Relaxed structures: Pnma SrZrO3(101) on Fd-3m Ge(100)

1 cell of SrZrO3(101) on 4 of Ge(100), with [010] along [011]; the film is strained by −2.5% and −2.5% in the plane and +1.9% along its normal. The learned potential PET-MAD placed the film on the substrate, for up to three pairs of terminations. DFT then relaxed up to 6 Å on each side of the interface, with the rest of the substrate held and the rest of the film rigid, and the same atoms of each slab alone.

The interface (64 Ge, 8 H, 60 O, 20 Sr and 20 Zr atoms), relaxed in r2SCAN+rVV10:
172
Lattice="8.0016 0 0 0 8.0016 0 0 0 57.6" pbc="T T F"
H 1.194 2.016 7.268
H 2.812 2.007 7.273
H 5.195 2.016 7.268
H 6.813 2.007 7.273
H 1.194 6.016 7.268
H 2.812 6.008 7.273
H 5.195 6.016 7.268
H 6.813 6.008 7.273
Ge 0.005 2.009 8.212
Ge 4.006 2.009 8.212
Ge 0.005 6.01 8.212
Ge 4.006 6.01 8.212
Ge 0.003 0.008 9.59
Ge 4.004 0.008 9.59
Ge 0.003 4.009 9.59
Ge 4.004 4.009 9.59
Ge 2.004 0.005 10.999
Ge 6.004 0.005 10.999
Ge 2.004 4.005 10.999
Ge 6.004 4.005 10.999
Ge 2.001 2.005 12.42
Ge 6.002 2.005 12.42
Ge 2.001 6.005 12.42
Ge 6.002 6.005 12.42
Ge 0 2 13.837
Ge 4.001 2 13.837
Ge 0 6.001 13.837
Ge 4.001 6.001 13.837
Ge 0 0 15.251
Ge 4.001 0 15.251
Ge 0 4.001 15.251
Ge 4.001 4.001 15.251
Ge 2 0 16.666
Ge 6.001 0 16.666
Ge 2 4.001 16.666
Ge 6.001 4.001 16.666
Ge 2 2 18.08
Ge 6.001 2 18.08
Ge 2 6.001 18.08
Ge 6.001 6.001 18.08
Ge 0 2 19.494
Ge 4.001 2 19.494
Ge 0 6.001 19.494
Ge 4.001 6.001 19.494
Ge 0 0 20.909
Ge 4.001 0 20.909
Ge 0 4.001 20.909
Ge 4.001 4.001 20.909
Ge 2 0 22.323
Ge 6.001 0 22.323
Ge 2 4.001 22.323
Ge 6.001 4.001 22.323
Ge 2 2 23.738
Ge 6.001 2 23.738
Ge 2 6.001 23.738
Ge 6.001 6.001 23.738
Ge 4.001 2.002 25.136
Ge 4.001 6.002 25.081
Ge -0.001 1.996 25.213
Ge -0.001 6 25.209
Ge 3.999 4.041 26.489
Ge 3.999 7.965 26.481
Ge 7.999 4.005 26.674
Ge 8 7.991 26.672
Ge 2.079 0.058 28
Ge 5.918 0.058 28
Ge 2.08 3.943 28.014
Ge 5.918 3.944 28.015
Ge 2.743 6.009 29.263
Ge 5.253 6.009 29.264
Ge 2.735 1.995 29.362
Ge 5.26 1.995 29.362
O 2.279 6.023 31.061
O 5.716 6.023 31.062
O 7.998 7.967 31.183
Zr 1.939 0.154 31.59
Zr 6.056 0.154 31.589
O 3.997 3.837 31.648
Zr 1.972 3.859 31.619
Zr 6.023 3.859 31.618
O 7.998 4.281 31.688
O 3.997 0.172 31.879
O 1.802 2.016 32.393
O 6.193 2.016 32.393
Sr 3.998 6.071 33.308
Sr 3.998 2.053 33.582
O 2.154 4.399 33.622
O 5.84 4.397 33.621
O 1.734 7.618 33.588
O 6.26 7.618 33.587
Sr 7.998 5.821 33.718
Sr 7.998 1.796 33.898
O 7.999 3.676 35.414
O 2.357 1.953 35.45
O 5.637 1.952 35.453
O 3.997 7.494 35.455
Zr 1.998 3.975 35.718
Zr 5.997 3.974 35.718
Zr 2.009 7.928 35.715
Zr 5.986 7.927 35.714
O 7.998 0.349 35.931
O 3.998 4.241 36.08
O 1.618 5.958 36.059
O 6.38 5.958 36.052
Sr 3.996 2.049 37.638
Sr 3.999 6.092 37.707
O 2.279 0.215 37.797
O 5.713 0.201 37.797
O 1.718 3.664 37.797
O 6.283 3.673 37.796
Sr 7.995 5.783 37.886
Sr 0 1.829 37.954
O 7.999 7.634 39.511
O 2.39 5.924 39.598
O 5.604 5.922 39.604
O 3.999 3.469 39.682
Zr 1.997 3.923 39.888
Zr 5.997 3.923 39.889
Zr 1.998 7.924 39.887
Zr 5.998 7.924 39.887
O 7.997 4.375 40.096
O 1.603 1.923 40.18
O 6.388 1.923 40.175
O 3.998 0.21 40.265
Sr 3.996 6.019 41.822
Sr 3.999 2.061 41.891
O 2.279 4.185 41.981
O 5.713 4.172 41.981
O 1.718 7.634 41.981
O 6.283 7.644 41.98
Sr 7.995 1.752 42.07
Sr 0 5.8 42.138
O 7.999 3.603 43.695
O 2.39 1.893 43.782
O 5.604 1.891 43.788
O 3.999 7.439 43.866
Zr 1.998 3.893 44.072
Zr 5.998 3.893 44.071
Zr 1.997 7.894 44.072
Zr 5.997 7.893 44.073
O 7.997 0.344 44.28
O 3.998 4.181 44.449
O 1.603 5.894 44.365
O 6.388 5.894 44.359
Sr 3.999 1.975 46.008
O 1.725 3.643 46.146
O 6.27 3.645 46.146
Sr 3.997 6.024 46.069
O 2.266 0.119 46.158
O 5.728 0.114 46.159
Sr 7.996 5.744 46.223
Sr 7.998 1.798 46.29
O 7.998 7.455 47.992
O 3.997 3.343 48.066
O 2.478 5.875 48.068
O 5.512 5.873 48.069
Zr 1.99 3.874 48.279
Zr 6.002 3.873 48.28
Zr 2.012 7.885 48.29
Zr 5.981 7.883 48.291
O 1.496 1.871 48.445
O 6.495 1.87 48.444
O 7.997 4.397 48.409
O 3.997 0.289 48.638
Sr 3.997 5.91 50.144
Sr 3.993 2.137 50.224
Sr 7.994 1.639 50.306
O 2.264 3.988 50.324
O 5.729 3.982 50.326
Sr 7.999 5.936 50.267
O 1.713 7.709 50.345
O 6.283 7.707 50.345

The strained slab of Pnma SrZrO3(101) alone (60 O, 20 Sr and 20 Zr atoms), relaxed in r2SCAN+rVV10:
100
Lattice="8.0016 0 0 0 8.0016 0 0 0 33.6" pbc="T T F"
O 7.999 7.904 7.124
O 3.998 3.627 7.415
O 2.238 5.958 7.471
O 5.758 5.958 7.471
Zr 1.921 7.936 7.707
Zr 6.075 7.936 7.706
Zr 2.033 3.985 7.752
Zr 5.963 3.984 7.752
O 3.998 0.124 7.882
O 7.999 4.099 7.967
O 1.84 1.952 8.054
O 6.156 1.952 8.052
Sr 3.998 2.01 9.511
Sr 3.998 6.085 9.481
Sr 7.999 1.879 9.703
O 5.702 4.248 9.729
O 2.293 4.251 9.73
O 1.669 7.684 9.702
O 6.325 7.686 9.701
Sr 7.998 5.793 9.833
O 7.999 3.655 11.412
O 2.411 1.946 11.515
O 5.583 1.946 11.519
O 3.997 7.498 11.558
Zr 2.004 3.937 11.811
Zr 5.992 3.937 11.811
Zr 1.99 7.957 11.803
Zr 6.005 7.956 11.803
O 7.998 0.423 12.013
O 1.597 5.95 12.086
O 6.4 5.949 12.079
O 3.998 4.242 12.169
Sr 3.996 2.05 13.727
Sr 3.999 6.094 13.795
O 2.279 0.216 13.885
O 5.713 0.202 13.885
O 1.718 3.665 13.886
O 6.283 3.675 13.884
Sr 0 1.83 14.043
Sr 7.995 5.785 13.975
O 8 7.635 15.6
O 2.39 5.925 15.687
O 5.604 5.923 15.692
O 3.999 3.47 15.77
Zr 1.997 3.925 15.977
Zr 5.997 3.924 15.977
Zr 1.998 7.925 15.976
Zr 5.998 7.925 15.975
O 7.997 4.376 16.184
O 1.604 1.924 16.269
O 6.388 1.924 16.263
O 3.998 0.211 16.353
Sr 3.996 6.021 17.911
Sr 3.999 2.063 17.979
O 2.279 4.186 18.069
O 5.713 4.173 18.07
O 1.718 7.636 18.07
O 6.283 7.645 18.068
Sr 7.995 1.754 18.159
Sr 0 5.801 18.227
O 8 3.604 19.784
O 2.39 1.894 19.871
O 5.604 1.892 19.876
O 3.999 7.44 19.954
Zr 1.998 3.894 20.16
Zr 5.998 3.894 20.159
Zr 1.997 7.895 20.161
Zr 5.997 7.895 20.161
O 7.997 0.345 20.368
O 6.388 5.895 20.447
O 3.998 4.182 20.537
O 1.604 5.895 20.453
Sr 3.999 1.976 22.096
O 2.266 0.121 22.246
O 5.728 0.115 22.247
O 1.725 3.644 22.235
O 6.27 3.646 22.235
Sr 3.997 6.025 22.157
Sr 7.996 5.745 22.312
Sr 7.998 1.799 22.378
O 7.998 7.457 24.081
O 3.997 3.345 24.155
O 2.478 5.876 24.157
O 5.513 5.874 24.158
Zr 1.99 3.875 24.368
Zr 6.002 3.874 24.368
Zr 2.012 7.886 24.379
Zr 5.981 7.884 24.38
O 1.496 1.873 24.534
O 6.496 1.871 24.532
O 7.997 4.398 24.497
O 3.997 0.29 24.726
Sr 3.997 5.911 26.233
Sr 3.993 2.138 26.312
Sr 7.994 1.64 26.394
O 2.264 3.989 26.413
O 5.729 3.983 26.415
Sr 8 5.937 26.355
O 1.713 7.71 26.433
O 6.283 7.708 26.433

The interface (64 Ge, 8 H, 60 O, 20 Sr and 20 Zr atoms), relaxed in r2SCAN+rVV10:
172
Lattice="8.0016 0 0 0 8.0016 0 0 0 57.6" pbc="T T F"
H 1.194 2.016 7.057
H 2.812 2.007 7.062
H 5.195 2.016 7.057
H 6.813 2.007 7.062
H 1.194 6.016 7.057
H 2.812 6.008 7.062
H 5.195 6.016 7.057
H 6.813 6.008 7.062
Ge 0.005 2.009 8.001
Ge 4.006 2.009 8.001
Ge 0.005 6.01 8.001
Ge 4.006 6.01 8.001
Ge 0.003 0.008 9.379
Ge 4.004 0.008 9.379
Ge 0.003 4.009 9.379
Ge 4.004 4.009 9.379
Ge 2.004 0.005 10.788
Ge 6.004 0.005 10.788
Ge 2.004 4.005 10.788
Ge 6.004 4.005 10.788
Ge 2.001 2.005 12.209
Ge 6.002 2.005 12.209
Ge 2.001 6.005 12.209
Ge 6.002 6.005 12.209
Ge 0 2 13.626
Ge 4.001 2 13.626
Ge 0 6.001 13.626
Ge 4.001 6.001 13.626
Ge 0 0 15.04
Ge 4.001 0 15.04
Ge 0 4.001 15.04
Ge 4.001 4.001 15.04
Ge 2 0 16.454
Ge 6.001 0 16.454
Ge 2 4.001 16.454
Ge 6.001 4.001 16.454
Ge 2 2 17.869
Ge 6.001 2 17.869
Ge 2 6.001 17.869
Ge 6.001 6.001 17.869
Ge 0 2 19.284
Ge 4.001 2 19.284
Ge 0 6.001 19.284
Ge 4.001 6.001 19.284
Ge 0 0 20.698
Ge 4.001 0 20.698
Ge 0 4.001 20.698
Ge 4.001 4.001 20.698
Ge 2 0 22.113
Ge 6.001 0 22.113
Ge 2 4.001 22.113
Ge 6.001 4.001 22.113
Ge 2 2 23.527
Ge 6.001 2 23.527
Ge 2 6.001 23.527
Ge 6.001 6.001 23.527
Ge 3.972 2.012 24.901
Ge 3.972 5.985 24.901
Ge 0.043 2.013 25.004
Ge 0.043 5.984 25.003
Ge 3.93 7.999 26.246
Ge 4.002 3.998 26.313
Ge 0.085 7.999 26.43
Ge 0.101 3.998 26.502
Ge 5.938 7.998 27.578
Ge 5.972 3.996 27.724
Ge 2.19 3.996 28.009
Ge 2.12 7.998 27.952
Ge 5.654 1.915 29.055
Ge 5.654 6.077 29.054
Ge 3.131 1.921 29.219
Ge 3.131 6.071 29.219
O 2.837 1.755 31.083
Sr 1.31 3.996 31.121
O 2.838 6.235 31.082
Sr 5.736 3.996 31.282
Sr 0.92 7.995 31.322
Sr 5.04 7.996 31.449
O 7.67 2.318 31.464
O 7.669 5.672 31.464
O 5.193 2.351 33.041
O 5.193 5.639 33.041
O 6.89 7.996 33.012
O 2.712 3.995 33.124
Zr 3.196 2.011 33.375
Zr 7.248 1.992 33.384
Zr 3.196 5.979 33.375
Zr 7.248 5.999 33.385
O 3.637 7.996 33.459
O 1.239 1.575 33.732
O 1.239 6.415 33.731
O 7.416 3.995 33.876
Sr 5.336 3.995 35.329
O 3.479 2.269 35.423
Sr 1.334 3.995 35.389
O 3.477 5.72 35.422
O 6.923 1.688 35.51
O 6.924 6.302 35.509
Sr 1.026 7.996 35.597
Sr 5.098 7.996 35.59
O 2.905 7.996 37.182
O 1.195 2.386 37.269
O 1.194 5.601 37.274
O 6.742 3.995 37.352
Zr 3.195 1.995 37.558
Zr 7.196 1.994 37.559
Zr 3.195 5.995 37.557
Zr 7.196 5.994 37.559
O 5.196 6.385 37.845
O 7.648 7.994 37.766
O 5.196 1.6 37.851
O 3.483 3.994 37.935
Sr 1.291 3.993 39.493
Sr 5.334 3.996 39.561
O 2.906 1.714 39.652
O 7.458 2.276 39.651
O 7.445 5.71 39.652
O 2.915 6.28 39.65
Sr 5.025 7.992 39.741
Sr 1.071 7.998 39.809
O 6.876 7.996 41.366
O 5.166 2.386 41.453
O 2.711 3.995 41.536
O 5.164 5.601 41.459
Zr 3.165 1.994 41.743
Zr 7.166 1.995 41.742
Zr 3.165 5.994 41.743
Zr 7.166 5.995 41.742
O 1.165 1.6 42.035
O 1.165 6.385 42.029
O 3.617 7.994 41.95
O 7.454 3.994 42.119
Sr 1.303 3.996 43.745
Sr 5.261 3.993 43.677
O 6.876 1.714 43.836
O 3.427 2.276 43.835
O 3.414 5.71 43.836
O 6.886 6.28 43.834
Sr 0.994 7.992 43.925
Sr 5.041 7.998 43.993
O 2.845 7.996 45.55
O 1.135 2.386 45.637
O 1.133 5.601 45.642
O 6.681 3.995 45.72
Zr 3.149 1.989 45.91
Zr 7.131 1.999 45.918
Zr 3.148 6.002 45.909
Zr 7.13 5.991 45.918
O 5.141 1.579 46.205
O 5.14 6.411 46.201
O 7.594 7.996 46.152
O 3.434 3.995 46.304
Sr 1.279 3.997 47.874
O 2.842 1.71 47.987
O 7.404 2.307 48.015
Sr 5.199 3.995 48.019
O 7.401 5.681 48.015
O 2.842 6.279 47.987
Sr 1.005 7.996 48.219
Sr 5.076 7.996 48.206
O 5.135 2.179 49.694
O 5.135 5.808 49.697
O 2.946 3.994 49.771
O 6.944 7.995 49.827
Zr 3.095 1.958 49.972
Zr 7.16 2.064 50.011
Zr 7.16 5.923 50.011
Zr 3.095 6.03 49.972
O 1.131 1.707 50.257
O 1.131 6.283 50.258
O 3.488 7.995 50.273
O 7.257 3.994 50.556

The strained slab of Pnma SrZrO3(101) alone (60 O, 20 Sr and 20 Zr atoms), relaxed in r2SCAN+rVV10:
100
Lattice="8.0016 0 0 0 8.0016 0 0 0 33.6" pbc="T T F"
O 3.091 1.728 7.186
O 7.373 2.273 7.163
Sr 1.144 3.995 7.249
Sr 5.447 3.994 7.205
O 7.367 5.714 7.162
O 3.09 6.26 7.185
Sr 4.938 7.992 7.296
Sr 1.162 7.999 7.374
O 6.789 7.996 8.875
O 5.208 2.493 9.063
O 2.682 3.994 9.101
O 5.206 5.497 9.062
Zr 3.206 2.001 9.232
Zr 7.196 1.978 9.219
Zr 3.205 5.988 9.231
Zr 7.195 6.012 9.218
O 1.204 1.513 9.441
O 1.203 6.477 9.438
O 3.726 7.995 9.446
O 7.626 3.995 9.5
Sr 5.285 3.996 11.217
O 6.965 1.731 11.344
Sr 1.329 3.995 11.285
O 6.966 6.258 11.343
O 3.439 2.263 11.354
O 3.434 5.726 11.353
Sr 1.058 7.995 11.442
Sr 5.104 7.995 11.503
O 1.19 2.387 13.148
O 2.9 7.996 13.061
O 6.736 3.996 13.232
O 1.188 5.601 13.154
Zr 3.189 1.995 13.437
Zr 7.191 1.994 13.438
Zr 3.189 5.995 13.437
Zr 7.19 5.994 13.438
O 7.642 7.994 13.646
O 5.19 1.601 13.73
O 5.19 6.385 13.725
O 3.478 3.994 13.815
Sr 1.285 3.993 15.372
Sr 5.329 3.996 15.441
O 2.9 1.714 15.531
O 7.452 2.276 15.531
O 7.439 5.71 15.531
O 2.91 6.28 15.53
Sr 5.02 7.992 15.62
Sr 1.065 7.998 15.688
O 6.87 7.996 17.245
O 5.16 2.387 17.332
O 5.159 5.601 17.338
O 2.705 3.996 17.416
Zr 3.16 1.994 17.622
Zr 7.16 1.995 17.621
Zr 3.159 5.994 17.623
Zr 7.16 5.995 17.621
O 3.611 7.994 17.83
O 1.159 1.601 17.915
O 1.159 6.385 17.909
O 7.448 3.994 17.999
Sr 1.298 3.996 19.625
Sr 5.256 3.993 19.556
O 6.871 1.714 19.715
O 3.421 2.276 19.715
O 3.408 5.71 19.715
O 6.88 6.28 19.714
Sr 0.989 7.992 19.804
Sr 5.036 7.998 19.872
O 2.839 7.996 21.429
O 1.129 2.387 21.516
O 1.127 5.601 21.522
O 6.676 3.996 21.6
Zr 3.143 1.989 21.789
Zr 7.125 2 21.798
Zr 3.142 6.002 21.789
Zr 7.125 5.991 21.798
O 7.589 7.996 22.031
O 5.135 1.579 22.084
O 5.135 6.412 22.08
O 3.428 3.995 22.183
Sr 1.274 3.997 23.754
O 2.837 1.71 23.867
O 7.399 2.307 23.894
Sr 5.194 3.995 23.898
O 7.396 5.681 23.894
O 2.837 6.28 23.867
Sr 1 7.996 24.099
Sr 5.07 7.996 24.085
O 5.13 2.179 25.574
O 2.941 3.994 25.65
O 5.129 5.808 25.576
O 6.938 7.995 25.706
Zr 3.089 1.958 25.851
Zr 7.155 2.064 25.89
Zr 7.154 5.923 25.89
Zr 3.089 6.031 25.852
O 1.125 1.707 26.136
O 1.125 6.283 26.137
O 3.482 7.995 26.152
O 7.252 3.994 26.435
